Relaxed point defects in Li2SnHgZn2S6 (P-4)

Each is one defect in a periodic cell, named by the atoms that it adds and removes. Nearby atoms may have rearranged, and its site needn't be the most stable one. Unless it was free, the lattice is the bulk crystal's, which may come from another functional.

Hg in place of one S atom (Hg9Li16S47Sn8Zn16, charge +3, atomic moments summing to 0.7 μB), loosely relaxed in r2SCAN:
96
Lattice="11.2199 0 0 0 11.2199 0 0 0 16.5837" pbc="T T T"
Li 5.632 11.18 0.034
Li 8.403 8.407 0.06
S 4.323 4.086 1.311
S 9.677 4.263 1.306
S 1.345 6.824 1.425
S 7.089 1.378 1.463
S 6.883 7.044 1.48
S 9.998 9.826 1.456
S 4.188 9.873 1.493
Li 3.765 6.349 1.726
S 1.334 1.862 1.751
Hg 1.327 4.345 1.798
Sn 10.027 1.941 1.85
Sn 5.684 2.798 2.748
Li 8.32 5.598 2.716
Li 2.755 0.078 2.779
Sn 0.023 8.349 2.795
Sn 5.614 8.522 2.796
Li 8.344 11.002 2.865
S 4.078 7.08 4.118
S 4.113 1.539 4.202
S 7.116 4.116 4.219
S 9.692 7.057 4.177
S 1.543 9.663 4.183
S 9.562 1.402 4.267
S 7.077 9.701 4.329
Hg 0.012 0.016 5.46
Hg 5.624 5.7 5.532
Zn 2.86 8.384 5.638
Hg 5.596 0.044 5.718
Zn 8.356 2.768 5.668
Zn 8.436 8.409 5.741
Hg 10.993 5.843 5.931
Zn 3.183 2.544 6.024
S 1.51 1.403 7.024
S 9.814 9.756 7.031
S 7.098 1.469 7.117
S 9.742 4.07 7.053
S 4.243 4.19 7.102
S 7.13 7.019 7.067
S 1.565 7.052 7.059
S 4.126 9.719 7.056
Zn 0.055 2.76 8.312
Zn 0.044 8.432 8.337
Zn 5.646 8.392 8.302
Zn 8.473 11.2 8.338
Zn 5.664 2.803 8.418
Zn 2.841 5.563 8.398
Zn 8.423 5.558 8.406
Zn 2.812 11.164 8.399
S 7.112 9.724 9.546
S 4.154 1.464 9.615
S 9.799 1.475 9.576
S 1.48 4.097 9.579
S 4.169 7.08 9.573
S 9.796 7.078 9.581
S 1.488 9.704 9.64
S 7.122 4.102 9.672
Zn 2.803 2.793 11.001
Zn 8.497 2.777 11.033
Zn 2.86 8.376 11.007
Zn 8.435 8.421 10.962
Hg 5.674 11.193 11.037
Hg 0.007 0.008 11.075
Hg 0.048 5.613 11.05
Hg 5.607 5.61 11.069
S 7.18 1.448 12.443
S 4.089 4.123 12.446
S 7.091 7.167 12.397
S 4.186 9.666 12.435
S 9.737 9.713 12.443
S 1.523 1.486 12.46
S 9.783 4.118 12.457
S 1.551 7.082 12.474
Li 5.6 2.742 13.763
Sn 8.413 5.662 13.817
Li 0.025 8.413 13.848
Li 0.016 2.784 13.925
Sn 2.874 11.181 13.857
Sn 2.834 5.602 13.968
Li 5.628 8.376 13.991
Sn 8.426 11.163 13.954
S 6.913 4.281 14.975
S 4.311 1.299 15.146
S 9.757 7.074 15.134
S 1.429 9.838 15.153
S 9.809 1.384 15.278
S 1.429 4.201 15.277
S 7.031 9.819 15.277
S 4.199 6.943 15.374
Li 8.209 2.942 16.329
Li 11.015 5.598 16.325
Li 2.908 2.643 16.437
Li 5.767 5.553 16.516
Li 2.855 8.551 16.499
Li 0.131 11.2 16.49

Hg in place of one S atom (Hg9Li16S47Sn8Zn16, charge -1, atomic moments summing to 0.7 μB), relaxed in r2SCAN:
96
Lattice="11.2199 0 0 0 11.2199 0 0 0 16.5837" pbc="T T T"
Li 11.094 5.556 0.03
Li 8.398 8.382 0.005
Li 0.005 0.12 0.106
Li 2.694 2.766 0.06
S 9.544 4.215 1.239
S 4.299 4.141 1.348
S 6.94 1.296 1.364
S 6.859 7.05 1.397
S 4.139 9.824 1.423
S 9.891 9.767 1.354
S 1.333 6.89 1.461
S 1.245 1.569 1.561
Li 3.656 6.445 1.791
Li 8.481 11.203 2.636
Li 2.7 0.086 2.734
Sn 5.675 2.75 2.704
Li 8.357 5.677 2.68
Sn 11.191 8.359 2.731
Sn 5.683 8.599 2.729
Sn 11.036 3.136 2.796
Hg 2.709 4.417 3.881
S 4.198 1.421 4.208
S 9.538 1.478 4.163
S 7.117 4.074 4.198
S 9.713 7.091 4.187
S 4.179 7.23 4.155
S 1.488 9.697 4.176
S 7.238 9.765 4.197
Hg 0.117 5.007 4.997
Hg 11.163 0.082 5.383
Hg 5.61 5.624 5.516
Hg 5.673 11.134 5.633
Zn 8.406 2.746 5.727
Zn 2.731 8.365 5.668
Zn 8.507 8.376 5.663
Zn 3.089 2.751 5.805
S 1.418 6.926 6.903
S 1.51 1.48 6.957
S 9.732 4.134 7.027
S 7.117 7.058 7.035
S 4.109 9.714 7.041
S 9.805 9.762 7.025
S 7.089 1.41 7.126
S 4.275 4.176 7.183
Zn 11.214 2.813 8.232
Zn 0.061 8.315 8.176
Zn 2.755 5.637 8.279
Zn 8.458 5.576 8.305
Zn 5.607 8.368 8.276
Zn 2.791 11.215 8.292
Zn 8.471 11.166 8.337
Zn 5.677 2.768 8.403
S 1.476 9.683 9.535
S 4.134 1.451 9.606
S 9.799 1.459 9.577
S 1.472 4.099 9.557
S 7.133 4.11 9.643
S 4.133 7.08 9.584
S 9.776 7.09 9.56
S 7.079 9.69 9.571
Zn 2.788 2.797 10.98
Zn 8.47 2.757 10.999
Hg 0.021 5.602 10.997
Hg 5.594 5.579 11.012
Zn 2.804 8.407 10.98
Zn 8.415 8.367 10.969
Hg 0.016 11.139 10.995
Hg 5.608 11.152 11.034
S 7.124 1.446 12.412
S 1.481 1.469 12.407
S 4.065 4.116 12.444
S 9.758 4.097 12.426
S 1.5 7.095 12.446
S 7.094 7.09 12.429
S 9.706 9.689 12.419
S 4.09 9.694 12.466
Li 5.569 2.745 13.813
Sn 2.777 0.007 13.918
Li 11.207 2.762 13.884
Sn 8.423 5.584 13.883
Li 5.573 8.352 13.944
Li 11.203 8.413 13.88
Sn 8.406 11.167 13.92
Sn 2.756 5.579 13.958
S 6.956 4.193 15.073
S 4.168 1.397 15.196
S 9.788 1.358 15.18
S 1.333 4.208 15.216
S 9.801 6.983 15.164
S 6.972 9.817 15.205
S 1.313 9.906 15.194
S 4.124 6.959 15.317
Li 8.294 2.729 16.504
Li 5.691 5.552 16.493
Li 2.618 8.452 16.566
Li 5.511 11.184 16.56

Hg in place of one Sn atom (Hg9Li16S48Sn7Zn16, charge -2), loosely relaxed in r2SCAN:
96
Lattice="11.2199 0 0 0 11.2199 0 0 0 16.5837" pbc="T T T"
Li 2.88 2.74 0.014
Li 8.339 2.868 0.013
Li 5.635 5.624 0.03
Li 11.143 5.666 0.028
Li 0.076 11.163 0.031
Li 5.581 11.204 0.03
Li 2.789 8.432 0.06
Li 8.427 8.396 0.059
S 1.625 1.186 1.244
S 9.594 4.423 1.241
S 6.957 1.373 1.403
S 4.258 4.235 1.403
S 1.378 7.009 1.441
S 9.84 9.818 1.44
S 6.994 6.996 1.461
S 4.224 9.831 1.461
Hg 0.002 2.805 1.876
Sn 5.609 2.805 2.689
Sn -0.001 8.415 2.73
Sn 5.609 8.413 2.713
Li 2.806 0.002 2.822
Li 8.427 0.043 2.782
Li 2.789 5.569 2.785
Li 8.415 5.607 2.821
S 9.603 1.59 4.118
S 1.613 4.018 4.118
S 4.134 1.528 4.223
S 7.086 4.079 4.223
S 4.091 7.147 4.209
S 7.128 9.68 4.207
S 9.74 7.121 4.251
S 1.479 9.705 4.251
Hg 11.114 0.178 5.302
Hg 0.105 5.428 5.306
Hg 5.649 0.02 5.504
Hg 5.571 5.587 5.505
Zn 8.434 2.729 5.656
Zn 2.781 2.875 5.656
Zn 2.767 8.405 5.704
Zn 8.451 8.423 5.703
S 1.475 1.434 7.016
S 9.741 4.172 7.015
S 1.44 7.028 7.035
S 7.08 7.053 7.034
S 4.138 9.774 7.035
S 9.778 9.799 7.034
S 7.064 1.446 7.095
S 4.152 4.16 7.093
Zn -0.001 2.805 8.211
Zn -0.001 8.414 8.243
Zn 2.788 0.009 8.298
Zn 5.609 2.805 8.314
Zn 2.789 5.62 8.311
Zn 8.429 5.599 8.297
Zn 5.609 8.414 8.259
Zn 8.431 11.207 8.311
S 4.126 1.486 9.603
S 9.762 1.501 9.569
S 1.456 4.108 9.569
S 7.092 4.123 9.603
S 4.146 7.104 9.573
S 9.754 7.1 9.578
S 1.464 9.728 9.578
S 7.073 9.724 9.573
Hg 0.007 0.017 11.006
Zn 2.779 2.806 10.99
Zn 8.439 2.803 10.99
Hg 5.607 5.615 11.016
Hg 11.21 5.59 11.005
Zn 2.806 8.414 10.969
Zn 8.413 8.415 10.969
Hg 5.61 11.213 11.017
S 7.136 1.472 12.417
S 4.082 4.136 12.417
S 1.512 7.083 12.406
S 7.112 7.11 12.416
S 4.106 9.718 12.417
S 9.707 9.745 12.407
S 1.488 1.497 12.454
S 9.73 4.111 12.454
Li 5.61 2.804 13.781
Li -0.001 8.414 13.784
Sn 2.803 5.622 13.947
Sn 8.411 5.618 13.927
Li 5.609 8.414 13.872
Sn 2.807 11.211 13.927
Sn 8.415 11.206 13.948
Li -0.001 2.804 13.953
S 4.289 1.359 15.107
S 6.929 4.25 15.108
S 9.821 7.055 15.12
S 1.396 9.775 15.121
S 9.811 1.357 15.233
S 1.406 4.252 15.233
S 4.218 7.012 15.204
S 6.999 9.817 15.204

Hg in place of one Sn atom (Hg9Li16S48Sn7Zn16, charge -1, atomic moments summing to 0.7 μB), loosely relaxed in r2SCAN:
96
Lattice="11.2199 0 0 0 11.2199 0 0 0 16.5837" pbc="T T T"
Li 2.881 2.786 0.013
Li 8.339 2.824 0.013
Li 5.626 5.627 0.01
Li 2.792 8.418 0.037
Li 8.425 8.408 0.039
Li 5.592 11.203 0.009
Li 11.186 5.628 0.06
Li 0.036 11.193 0.056
S 1.609 1.253 1.325
S 9.598 4.364 1.331
S 6.956 1.368 1.401
S 4.262 4.242 1.402
S 1.378 7.007 1.434
S 6.982 7.013 1.425
S 4.234 9.817 1.422
S 9.841 9.819 1.433
Hg 11.212 2.805 2.172
Sn 5.609 2.804 2.681
Sn 5.607 8.416 2.704
Sn 11.219 8.414 2.721
Li 8.408 0.014 2.752
Li 2.809 5.594 2.757
Li 8.364 5.678 2.808
Li 2.849 11.156 2.8
S 9.624 1.553 4.099
S 1.591 4.054 4.1
S 4.122 1.516 4.194
S 7.094 4.091 4.196
S 4.096 7.143 4.197
S 9.74 7.12 4.234
S 1.48 9.71 4.231
S 7.122 9.687 4.196
Hg 11.126 0.146 5.374
Hg 0.096 5.465 5.375
Hg 5.635 0.011 5.516
Hg 5.582 5.597 5.516
Zn 2.774 2.844 5.623
Zn 8.443 2.764 5.624
Zn 2.78 8.411 5.684
Zn 8.437 8.419 5.684
S 1.475 1.44 7.009
S 7.084 1.455 7.049
S 4.135 4.152 7.049
S 9.744 4.167 7.008
S 1.454 7.034 7.023
S 7.08 7.057 7.03
S 4.139 9.772 7.03
S 9.765 9.796 7.022
Zn -0.001 2.804 8.226
Zn 0 8.415 8.241
Zn 2.795 0.005 8.3
Zn 5.61 2.804 8.279
Zn 2.797 5.612 8.308
Zn 8.425 5.603 8.298
Zn 5.61 8.415 8.266
Zn 8.422 11.217 8.309
S 4.14 1.487 9.581
S 9.762 1.496 9.567
S 1.459 4.111 9.567
S 7.081 4.121 9.58
S 4.144 7.099 9.57
S 9.754 7.104 9.568
S 1.464 9.725 9.569
S 7.075 9.73 9.571
Hg 0.001 0.003 11.009
Zn 2.794 2.805 10.976
Zn 8.425 2.803 10.975
Hg 5.608 5.608 11.015
Hg 11.216 5.604 11.006
Zn 2.804 8.412 10.969
Zn 8.416 8.418 10.969
Hg 5.61 11.218 11.02
S 1.494 1.495 12.432
S 7.133 1.477 12.419
S 4.088 4.129 12.42
S 9.725 4.111 12.432
S 1.502 7.096 12.42
S 7.113 7.107 12.415
S 4.106 9.719 12.418
S 9.719 9.729 12.423
Li 5.609 2.801 13.811
Li 0 2.804 13.916
Sn 2.796 5.614 13.935
Sn 8.411 5.61 13.912
Li 0 8.409 13.853
Li 5.611 8.413 13.872
Sn 2.805 11.215 13.912
Sn 8.425 11.213 13.936
S 4.261 1.366 15.136
S 6.953 4.24 15.135
S 9.821 1.373 15.225
S 1.399 4.235 15.224
S 4.211 7.004 15.193
S 9.821 6.997 15.173
S 1.394 9.826 15.169
S 7.009 9.824 15.194

Zn in place of one S atom (Hg8Li16S47Sn8Zn17, charge +2), loosely relaxed in r2SCAN:
96
Lattice="11.2199 0 0 0 11.2199 0 0 0 16.5837" pbc="T T T"
S 1.398 6.959 1.344
S 4.302 9.764 1.336
S 6.984 1.415 1.382
S 9.958 4.131 1.397
S 4.216 4.239 1.421
S 7.082 6.972 1.408
S 10.021 9.974 1.568
Sn 5.657 8.359 2.649
Zn 0.206 0.149 2.722
Sn 0.098 2.7 2.667
Sn 5.625 2.83 2.664
Li 8.472 5.497 2.695
Li 2.789 5.595 2.738
Sn 0.027 8.212 2.72
Li 8.267 0.066 2.812
Li 3.231 10.899 3
S 4.072 7.157 4.143
S 1.364 9.802 4.128
S 4.105 1.542 4.157
S 9.594 1.554 4.248
S 1.502 4.096 4.165
S 7.083 4.124 4.181
S 9.691 7.069 4.181
S 7.089 9.69 4.17
Hg 5.64 0.042 5.536
Hg 5.567 5.634 5.54
Zn 2.807 2.838 5.638
Hg 11.215 5.544 5.572
Zn 8.381 8.41 5.641
Zn 8.309 2.854 5.727
Zn 2.906 8.407 5.718
Hg 11.013 0.18 5.832
S 1.506 1.492 7.045
S 4.112 4.176 7.02
S 9.713 4.167 7.048
S 1.47 7.096 6.977
S 7.074 7.064 7.012
S 4.149 9.811 7.027
S 7.039 1.464 7.078
S 9.682 9.726 7.066
Zn 2.803 0.006 8.345
Zn 5.569 2.84 8.301
Zn 11.215 2.841 8.298
Zn 2.793 5.635 8.309
Zn 8.398 5.635 8.339
Zn 0.005 8.409 8.287
Zn 5.614 8.418 8.274
Zn 8.37 0.004 8.366
S 4.14 7.109 9.543
S 4.12 1.51 9.572
S 9.753 1.497 9.553
S 7.056 4.145 9.563
S 1.456 4.158 9.562
S 9.751 7.111 9.566
S 1.454 9.741 9.554
S 7.057 9.723 9.584
Zn 8.415 2.835 10.941
Zn 2.805 8.421 10.941
Hg 5.59 0.019 11
Hg 11.211 0.011 11.015
Zn 2.796 2.841 10.963
Hg 5.612 5.647 11.023
Hg 11.197 5.619 11.03
Zn 8.415 8.416 10.977
S 1.499 1.51 12.403
S 7.104 1.523 12.373
S 4.115 4.131 12.399
S 9.707 4.125 12.412
S 1.502 7.122 12.389
S 7.113 7.121 12.427
S 4.116 9.717 12.386
S 9.721 9.736 12.414
Sn 2.825 0.008 13.838
Sn 8.392 0.033 13.843
Li 0.003 2.828 13.833
Li 5.64 2.828 13.83
Li 0.015 8.404 13.837
Sn 2.816 5.643 13.856
Sn 8.41 5.618 13.901
Li 5.607 8.436 13.863
S 4.273 1.337 15.129
S 9.811 1.408 15.144
S 1.42 4.235 15.138
S 1.477 9.8 15.148
S 7.017 4.231 15.187
S 4.243 6.973 15.164
S 9.849 6.988 15.181
S 7.018 9.871 15.159
Li 3.149 3.063 16.237
Li 11.017 10.958 16.165
Li 8.32 8.349 16.433
Li 0.004 5.557 16.53
Li 2.857 8.38 16.539
Li 5.643 0.005 16.558
Li 8.431 2.819 16.575
Li 5.642 5.619 16.575

Zn in place of one S atom (Hg8Li16S47Sn8Zn17, charge +4), loosely relaxed in r2SCAN:
96
Lattice="11.2199 0 0 0 11.2199 0 0 0 16.5837" pbc="T T T"
S 9.855 3.999 1.332
S 1.153 7.188 1.283
S 1.337 1.26 1.414
S 7.133 1.45 1.416
S 7.003 6.952 1.445
S 4.284 9.815 1.39
S 4.185 4.086 1.487
S 9.851 10.228 1.473
Sn 10.171 1.75 1.894
Li 2.926 6.058 2.292
Zn 2.778 2.594 2.394
Li 8.531 5.541 2.634
Sn 5.583 8.354 2.687
Sn 11.211 8.607 2.732
Li 2.814 10.964 2.746
Sn 5.871 2.894 2.797
Li 8.112 11.078 2.921
S 4.09 1.654 4.12
S 4.037 7.06 4.149
S 9.672 7.217 4.082
S 9.555 1.337 4.236
S 7.212 4.253 4.243
S 6.977 9.622 4.267
S 1.513 9.736 4.255
Hg 11.218 0.019 5.612
Zn 8.452 2.843 5.633
Hg 5.608 5.752 5.613
Zn 2.812 8.377 5.655
Zn 8.41 8.432 5.695
Hg 10.932 5.995 5.829
Hg 5.758 11.071 5.914
Zn 3.191 2.57 6.059
S 1.502 1.465 7.043
S 9.779 4.163 7.015
S 9.752 9.77 7.047
S 7.116 1.54 7.057
S 4.234 4.227 7.115
S 1.516 7.074 7.077
S 7.127 7.076 7.082
S 4.068 9.732 7.08
Zn 0.044 2.852 8.324
Zn 5.622 8.412 8.347
Zn 2.801 0.001 8.426
Zn 8.465 0.034 8.359
Zn 5.669 2.849 8.414
Zn 2.807 5.607 8.42
Zn 8.427 5.604 8.402
Zn 0.01 8.463 8.359
S 7.098 9.774 9.55
S 4.17 1.502 9.602
S 9.799 1.523 9.569
S 1.47 4.137 9.604
S 4.162 7.097 9.59
S 9.776 7.11 9.595
S 1.459 9.76 9.629
S 7.123 4.143 9.656
Zn 2.806 2.817 10.996
Zn 8.483 2.816 11.019
Zn 2.824 8.418 10.979
Zn 8.427 8.467 10.968
Hg 0.004 0.05 11.094
Hg 5.691 0.04 11.054
Hg 5.626 5.641 11.097
Hg 11.219 5.619 11.08
S 4.098 4.139 12.422
S 1.513 7.122 12.409
S 7.116 7.183 12.412
S 4.189 9.705 12.365
S 1.525 1.521 12.463
S 7.184 1.508 12.463
S 9.737 4.134 12.479
S 9.734 9.75 12.453
Li 5.585 2.789 13.785
Li 11.19 8.345 13.84
Sn 2.878 11.178 13.81
Li 0.014 2.841 13.922
Sn 2.819 5.657 13.886
Sn 8.389 5.668 13.873
Li 5.61 8.424 13.905
Sn 8.417 11.199 13.94
S 1.457 9.761 15.029
S 4.284 1.314 15.139
S 6.873 4.306 15.056
S 1.39 4.305 15.19
S 4.167 7.042 15.229
S 9.786 6.99 15.23
S 7.011 9.843 15.228
S 9.8 1.412 15.32
Li 2.729 2.694 16.147
Li 0.097 11.072 16.252
Li 8.287 3.016 16.351
Li 5.676 5.757 16.433
Li 11.15 5.558 16.531
Li 2.784 8.501 16.529
Li 8.354 8.412 16.55
Li 5.647 11.208 16.57

Zn in place of one S atom (Hg8Li16S47Sn8Zn17, charge -2), loosely relaxed in r2SCAN:
96
Lattice="11.2199 0 0 0 11.2199 0 0 0 16.5837" pbc="T T T"
Li 5.502 5.556 0.01
Li 11.107 5.622 0.028
Li 8.397 8.369 0.046
Li 5.556 11.178 0.007
Li 2.74 8.348 0.082
Li 0.04 11.211 0.065
S 9.506 4.266 1.13
S 6.972 1.333 1.363
S 6.895 6.94 1.374
S 9.917 9.724 1.404
S 4.206 9.793 1.421
S 1.336 1.485 1.452
S 1.373 6.874 1.518
S 4.147 4.098 1.618
Li 8.434 5.689 2.701
Sn 5.609 8.394 2.7
Li 2.775 11.174 2.737
Li 8.486 11.185 2.67
Sn 5.748 2.719 2.805
Sn 11.023 3.366 2.795
Sn 11.202 8.31 2.805
Zn 2.476 2.83 2.989
Li 2.742 5.641 3.044
S 9.59 1.55 4.117
S 7.281 9.549 4.098
S 7.168 4.127 4.215
S 1.489 9.711 4.213
S 4.229 1.484 4.287
S 9.852 6.965 4.297
S 4.139 7.179 4.266
Hg 0.716 5.073 5.224
Hg 11.19 0.167 5.398
Zn 2.592 3.22 5.449
Hg 5.818 11.101 5.408
Hg 5.624 5.592 5.589
Zn 8.56 8.309 5.645
Zn 8.467 2.783 5.726
Zn 2.788 8.471 5.751
S 1.507 1.543 6.941
S 9.77 4.209 6.992
S 4.189 9.829 7.036
S 9.778 9.815 6.996
S 7.087 1.447 7.07
S 4.139 4.184 7.071
S 1.479 7.148 7.09
S 7.116 7.08 7.051
Zn 2.804 0.079 8.237
Zn 11.208 2.842 8.186
Zn 8.448 0.006 8.3
Zn 5.609 2.811 8.266
Zn 8.467 5.593 8.288
Zn 2.8 5.692 8.292
Zn 5.618 8.437 8.26
Zn 0.021 8.474 8.252
S 4.129 1.52 9.586
S 9.78 1.513 9.565
S 1.465 4.137 9.551
S 7.091 4.125 9.583
S 4.166 7.139 9.595
S 9.762 7.134 9.57
S 7.095 9.742 9.573
S 1.489 9.803 9.567
Hg 0.015 0.033 11
Hg 5.598 0.003 10.976
Zn 2.768 2.828 10.968
Zn 8.425 2.801 10.967
Hg 5.616 5.606 10.986
Hg 11.209 5.606 10.973
Zn 8.415 8.415 10.972
Zn 2.804 8.459 10.953
S 7.126 1.468 12.414
S 4.072 4.142 12.41
S 9.709 4.127 12.436
S 1.494 7.124 12.399
S 7.097 7.12 12.421
S 4.109 9.742 12.434
S 9.725 9.734 12.411
S 1.495 1.518 12.46
Li 5.574 2.781 13.78
Li 0 8.43 13.848
Sn 2.798 0.002 13.922
Li 11.192 2.818 13.913
Sn 2.77 5.626 13.904
Sn 8.381 5.616 13.914
Li 5.593 8.405 13.89
Sn 8.417 11.191 13.916
S 6.884 4.241 15.097
S 9.801 7.024 15.144
S 9.818 1.344 15.202
S 4.234 1.38 15.169
S 1.37 4.263 15.209
S 4.172 6.993 15.204
S 1.394 9.832 15.194
S 6.998 9.824 15.2
Li 2.752 2.742 16.532
Li 8.273 2.753 16.461

Zn in place of one S atom (Hg8Li16S47Sn8Zn17, charge -4), loosely relaxed in r2SCAN:
96
Lattice="11.2199 0 0 0 11.2199 0 0 0 16.5837" pbc="T T T"
Li 5.511 5.554 0.045
Li 11.14 5.668 0.02
Li 11.172 11.068 0.007
Li 2.857 8.396 0.126
Li 8.37 8.378 0.128
Li 5.677 11.178 0.089
S 1.241 1.485 1.091
S 7.234 1.248 1.243
S 3.863 4.299 1.22
S 9.62 4.3 1.163
S 6.884 6.947 1.422
S 1.357 6.979 1.434
S 9.881 9.702 1.502
S 4.26 9.843 1.527
Zn 2.755 2.75 2.36
Li 2.477 11.126 2.628
Sn 11.213 3.27 2.661
Li 8.462 5.656 2.734
Li 2.876 5.784 2.725
Sn 5.683 8.432 2.821
Li 8.465 11.172 2.796
Sn 5.775 2.393 2.878
Sn 11.172 8.252 2.852
S 9.708 1.635 4.127
S 7.359 4.127 4.233
S 7.298 9.504 4.243
S 1.457 9.613 4.244
S 2.762 1.675 4.296
S 4.134 7.136 4.29
S 9.959 6.812 4.36
Hg 5.521 0.46 4.911
Hg 0.176 0.319 5.322
Hg 0.832 4.895 5.281
Hg 5.712 5.476 5.412
Zn 8.592 8.225 5.656
Zn 8.519 2.846 5.784
Zn 2.845 8.471 5.801
Zn 2.501 3.08 6.011
S 9.815 9.808 6.959
S 4.229 9.908 6.978
S 7.151 1.473 7.095
S 9.832 4.24 7.107
S 7.088 7.037 7.064
S 1.486 7.119 7.088
S 4.2 4.216 7.151
S 1.35 1.447 7.335
Zn 0.007 8.474 8.21
Zn 5.616 8.49 8.174
Zn 8.454 11.202 8.236
Zn 5.692 2.786 8.28
Zn 8.435 5.606 8.306
Zn 2.81 5.71 8.331
Zn 2.858 11.193 8.319
Zn 11.103 2.864 8.422
S 4.165 1.52 9.613
S 7.095 4.137 9.643
S 1.492 4.163 9.647
S 9.764 7.142 9.58
S 4.183 7.178 9.595
S 1.48 9.743 9.611
S 7.107 9.728 9.564
S 9.693 1.481 9.693
Hg 0.024 0.019 10.998
Hg 5.649 0.001 10.951
Zn 2.817 2.817 11.005
Hg 5.598 5.634 10.98
Hg 11.193 5.643 10.996
Zn 2.819 8.449 10.976
Zn 8.417 8.415 10.969
Zn 8.372 2.806 11.053
S 7.11 7.115 12.427
S 1.497 7.154 12.408
S 4.137 9.744 12.425
S 9.711 9.725 12.417
S 1.541 1.478 12.465
S 7.075 1.473 12.486
S 4.102 4.153 12.456
S 9.691 4.153 12.452
Li 11.186 2.78 13.812
Li 5.606 8.404 13.841
Li 5.578 2.806 13.88
Sn 2.78 5.671 13.904
Li 11.209 8.434 13.851
Sn 2.827 11.188 13.947
Sn 8.392 11.17 13.932
Sn 8.39 5.64 13.953
S 1.245 4.338 15.045
S 9.885 1.291 15.122
S 4.251 1.34 15.205
S 6.955 4.238 15.16
S 4.222 7.014 15.174
S 9.789 7.071 15.174
S 1.442 9.761 15.194
S 6.986 9.773 15.185
Li 2.673 2.863 16.258
Li 8.428 2.736 16.504

Zn in place of one S atom (Hg8Li16S47Sn8Zn17, charge +3, atomic moments summing to 0.7 μB), loosely relaxed in r2SCAN:
96
Lattice="11.2199 0 0 0 11.2199 0 0 0 16.5837" pbc="T T T"
Li 8.388 8.395 0.016
S 9.815 4.273 1.311
S 1.308 7.045 1.34
S 1.381 1.319 1.375
S 7.088 1.46 1.421
S 6.945 6.941 1.442
S 4.268 9.847 1.4
S 4.197 4.122 1.539
S 9.821 9.898 1.459
Sn 10.193 2.009 1.82
Zn 2.791 2.607 2.418
Li 2.995 5.989 2.458
Li 8.455 5.591 2.689
Sn 5.599 8.407 2.673
Sn 11.211 8.44 2.673
Li 2.739 10.982 2.719
Sn 5.866 2.876 2.816
Li 8.321 11.135 2.878
S 9.688 7.129 4.128
S 9.638 1.486 4.24
S 4.083 1.643 4.154
S 4.094 7.126 4.192
S 1.481 9.667 4.214
S 7.063 9.673 4.209
S 7.199 4.225 4.281
Hg 11.186 0.01 5.471
Hg 5.619 5.744 5.616
Zn 8.46 2.817 5.686
Zn 2.801 8.412 5.661
Zn 8.425 8.429 5.676
Hg 10.963 5.918 5.843
Hg 5.791 11.033 5.865
Zn 3.18 2.55 6.076
S 1.482 1.433 7.017
S 9.767 9.776 7.021
S 7.098 1.519 7.071
S 9.773 4.142 7.069
S 4.22 4.223 7.11
S 1.532 7.064 7.071
S 7.131 7.088 7.079
S 4.076 9.746 7.076
Zn 8.468 0.012 8.343
Zn 0.055 2.807 8.323
Zn 5.616 8.413 8.337
Zn 0.009 8.463 8.328
Zn 2.788 0.004 8.408
Zn 5.661 2.841 8.408
Zn 2.806 5.603 8.424
Zn 8.424 5.614 8.408
S 7.089 9.769 9.546
S 4.154 1.499 9.59
S 9.788 1.506 9.567
S 1.467 4.123 9.6
S 7.11 4.145 9.644
S 4.156 7.103 9.586
S 9.778 7.122 9.584
S 1.455 9.752 9.61
Zn 2.806 2.81 10.998
Zn 8.467 2.807 11.009
Zn 2.811 8.419 10.981
Zn 8.418 8.464 10.961
Hg 5.655 0.019 11.053
Hg 11.214 0.037 11.094
Hg 5.618 5.646 11.101
Hg 11.208 5.613 11.07
S 7.153 1.5 12.437
S 4.092 4.142 12.417
S 1.506 7.121 12.406
S 7.11 7.183 12.408
S 4.154 9.709 12.391
S 9.718 9.743 12.442
S 1.521 1.513 12.451
S 9.72 4.136 12.458
Li 5.591 2.799 13.781
Li 11.211 8.388 13.837
Li 0.007 2.839 13.884
Sn 2.809 5.652 13.892
Sn 8.398 5.681 13.879
Li 5.617 8.44 13.907
Sn 2.851 11.188 13.855
Sn 8.412 11.214 13.936
S 4.28 1.339 15.133
S 6.876 4.321 15.056
S 1.433 9.795 15.102
S 9.812 1.418 15.245
S 1.382 4.289 15.172
S 4.174 7.041 15.206
S 9.801 7.026 15.189
S 7.021 9.846 15.237
Li 2.676 2.657 16.179
Li 8.313 3.062 16.358
Li 11.199 11.026 16.379
Li 11.193 5.625 16.505
Li 5.621 5.718 16.458
Li 5.643 0.011 16.572
Li 2.793 8.471 16.556
